Relaxed crystal structures

Cu2HgSiTe3Se (Cm), relaxed in r2SCAN+rVV10:
{"group": "Cm", "cell": {"a": 8.51, "b": 8.543, "c": 7.121, "beta": 126.05}, "sites": [["Cu", "4b", 0, 0.2365, 0], ["Hg", "2a", 0.5011, 0, 0.4891], ["Si", "2a", 0.0069, 0, 0.4757], ["Te", "2a", 0.6368, 0, 0.2091], ["Te", "4b", 0.1328, 0.2275, 0.7585], ["Se", "2a", 0.0989, 0, 0.2275]]}

CuCdAlTe3 (I-42d), relaxed in r2SCAN+rVV10:
{"group": "I-42d", "cell": {"a": 6.15, "c": 37.274}, "sites": [["Cd", "4a", 0, 0, 0], ["Cd", "4b", 0, 0, 0.5], ["Cu", "8c", 0, 0, 0.1638], ["Al", "8c", 0, 0, 0.3357], ["Te", "8d", 0.2412, 0.25, 0.125], ["Te", "16e", 0.7547, 0.2531, 0.0474]]}
